Relaxed structures from a DFT study of Mn at the Σ13 (320)[001] symmetric tilt grain boundary in fcc Cu

They can include metastable forms and reference structures, such as a clean host or a free molecule. Learned potentials proposed many of the starting structures, and made any amorphous part.

A bicrystal and its third vector (Cu149Mn, net moment 4.4 μB), relaxed in r2SCAN:
150
Lattice="5.3635 6.4461 0 -5.3635 6.4461 0 0 0 25.4036" pbc="T T T"
Cu -1.789 2.512 0
Cu 1.788 2.513 0
Cu -3.575 6.286 0
Cu 0 6.285 0
Cu 3.575 6.285 0
Cu 0.001 8.958 0
Cu -1.787 4.937 1.136
Cu 1.788 4.936 1.137
Cu 0 11.383 1.136
Cu 0 1.016 1.279
Cu -1.788 7.462 1.279
Cu 1.788 7.462 1.279
Cu 0 3.437 1.752
Cu -1.788 9.883 1.752
Cu 1.788 9.884 1.753
Cu -3.576 5.959 2.461
Cu 0 5.959 2.462
Cu 3.576 5.959 2.462
Cu -3.576 8.452 2.736
Cu 0 8.452 2.736
Cu 3.576 8.452 2.737
Cu -1.786 4.431 3.45
Cu 1.788 4.43 3.451
Cu -0.001 10.877 3.45
Cu 0 0.511 3.837
Cu -1.787 6.958 3.837
Cu 1.788 6.958 3.838
Cu 0.001 2.96 4.31
Cu -1.789 9.406 4.31
Cu 1.788 9.407 4.31
Cu -3.575 5.442 4.901
Cu 0.002 5.441 4.904
Cu 3.575 5.441 4.904
Cu -3.576 7.934 5.294
Cu -0.001 7.935 5.292
Cu 3.576 7.935 5.292
Cu -1.786 3.946 5.878
Cu 1.788 3.945 5.883
Cu -0.001 10.392 5.878
Cu -1.786 6.431 6.339
Cu 1.788 6.434 6.342
Cu -0.001 12.877 6.34
Cu 0.002 2.472 6.801
Cu -1.789 8.918 6.801
Cu 1.788 8.92 6.799
Cu -3.575 4.931 7.382
Cu 0.004 4.932 7.388
Cu 3.573 4.932 7.388
Cu -3.576 7.418 7.779
Cu 0 7.424 7.78
Cu 3.575 7.424 7.78
Cu -1.782 3.462 8.358
Cu 1.789 3.456 8.375
Cu -0.005 9.908 8.358
Cu -1.787 5.909 8.843
Cu 1.788 5.908 8.85
Cu 0 12.355 8.844
Cu 0.006 1.983 9.233
Cu -1.794 8.429 9.234
Cu 1.788 8.438 9.23
Cu -3.575 4.423 9.931
Cu 0.009 4.415 9.943
Cu 3.568 4.415 9.944
Cu -3.575 6.909 10.235
Cu 0.002 6.906 10.224
Cu 3.574 6.905 10.224
Cu -1.781 2.978 10.88
Cu 1.788 2.977 10.948
Cu -0.005 9.424 10.881
Cu -1.772 5.421 11.403
Cu 1.788 5.391 11.421
Cu -0.015 11.867 11.404
Cu -0.012 1.494 11.562
Cu -1.775 7.94 11.562
Cu 1.788 7.914 11.553
Cu -0.033 3.904 12.703
Cu -3.575 6.62 12.703
Cu 0.007 6.582 12.703
Cu 3.569 6.582 12.703
Cu -1.756 10.351 12.702
Mn 1.789 10.352 12.703
Cu -0.011 1.493 13.844
Cu -1.775 7.939 13.844
Cu 1.788 7.914 13.853
Cu -1.772 5.42 14.003
Cu 1.788 5.391 13.985
Cu -0.015 11.867 14.002
Cu -1.781 2.977 14.526
Cu 1.789 2.977 14.457
Cu -0.005 9.424 14.525
Cu -3.575 6.908 15.171
Cu 0.003 6.905 15.182
Cu 3.574 6.905 15.181
Cu -3.575 4.423 15.475
Cu 0.009 4.414 15.461
Cu 3.568 4.414 15.461
Cu 0.007 1.982 16.172
Cu -1.793 8.428 16.172
Cu 1.788 8.437 16.176
Cu -1.787 5.908 16.562
Cu 1.789 5.907 16.556
Cu 0 12.354 16.562
Cu -1.782 3.461 17.047
Cu 1.788 3.455 17.03
Cu -0.005 9.907 17.047
Cu -3.575 7.417 17.627
Cu 0.001 7.423 17.626
Cu 3.576 7.423 17.626
Cu -3.576 4.93 18.022
Cu 0.004 4.932 18.016
Cu 3.572 4.932 18.016
Cu 0.003 2.471 18.604
Cu -1.789 8.918 18.604
Cu 1.788 8.919 18.606
Cu -1.786 6.431 19.065
Cu 1.788 6.434 19.063
Cu -0.001 12.877 19.065
Cu -1.786 3.945 19.526
Cu 1.788 3.945 19.522
Cu -0.001 10.392 19.527
Cu -3.575 7.934 20.111
Cu 0 7.935 20.113
Cu 3.578 7.935 20.113
Cu -3.576 5.442 20.502
Cu 0.002 5.441 20.5
Cu 3.574 5.441 20.5
Cu 0.002 2.96 21.094
Cu -1.788 9.406 21.094
Cu 1.789 9.407 21.095
Cu 0 0.511 21.567
Cu -1.787 6.958 21.567
Cu 1.788 6.958 21.566
Cu -1.787 4.431 21.953
Cu 1.788 4.431 21.952
Cu -0.001 10.877 21.954
Cu -3.575 8.452 22.668
Cu 0 8.452 22.668
Cu 3.576 8.452 22.667
Cu -3.575 5.96 22.943
Cu 0 5.96 22.942
Cu 3.575 5.96 22.942
Cu 1.788 9.884 23.65
Cu 0 3.437 23.651
Cu -1.788 9.883 23.651
Cu 0 1.016 24.124
Cu -1.788 7.462 24.124
Cu 1.788 7.462 24.124
Cu -1.787 4.937 24.267
Cu 1.788 4.936 24.266
Cu 0 11.383 24.267

A bicrystal and its third vector (Cu49Mn, net moment 4.3 μB), relaxed in r2SCAN:
50
Lattice="3.5757 0 0 1.7878 6.4461 0.0001 -0.0001 0.0004 25.5258" pbc="T T T"
Cu 1.788 2.508 0
Cu 3.576 6.283 0
Cu 1.788 4.933 1.139
Cu 3.576 1.014 1.282
Cu 3.576 3.435 1.762
Cu 3.576 5.959 2.466
Cu 1.788 2.005 2.746
Cu 1.788 4.432 3.456
Cu 3.576 0.514 3.846
Cu 3.576 2.963 4.322
Cu 3.576 5.447 4.911
Cu 1.788 1.494 5.307
Cu 1.788 3.953 5.887
Cu 1.788 6.44 6.354
Cu 3.576 2.48 6.82
Cu 3.576 4.944 7.396
Cu 1.788 0.985 7.801
Cu 1.788 3.474 8.371
Cu 1.788 5.923 8.865
Cu 3.576 1.995 9.257
Cu 3.576 4.441 9.95
Cu 1.788 0.479 10.26
Cu 1.788 2.988 10.885
Cu 1.788 5.442 11.439
Cu 3.576 1.502 11.605
Cu 1.788 0.194 12.764
Mn 3.576 3.928 12.764
Cu 3.576 1.501 13.922
Cu 1.788 5.442 14.089
Cu 1.788 2.988 14.643
Cu 1.788 0.478 15.267
Cu 3.576 4.44 15.577
Cu 3.576 1.995 16.27
Cu 1.788 5.923 16.662
Cu 1.788 3.473 17.157
Cu 1.788 0.984 17.726
Cu 3.576 4.943 18.131
Cu 3.576 2.48 18.707
Cu 1.788 6.44 19.173
Cu 1.788 3.953 19.64
Cu 1.788 1.494 20.22
Cu 3.576 5.447 20.616
Cu 3.576 2.963 21.205
Cu 3.576 0.514 21.681
Cu 1.788 4.432 22.071
Cu 1.788 2.005 22.781
Cu 3.576 5.959 23.061
Cu 3.576 3.435 23.765
Cu 3.576 1.014 24.244
Cu 1.788 4.933 24.388
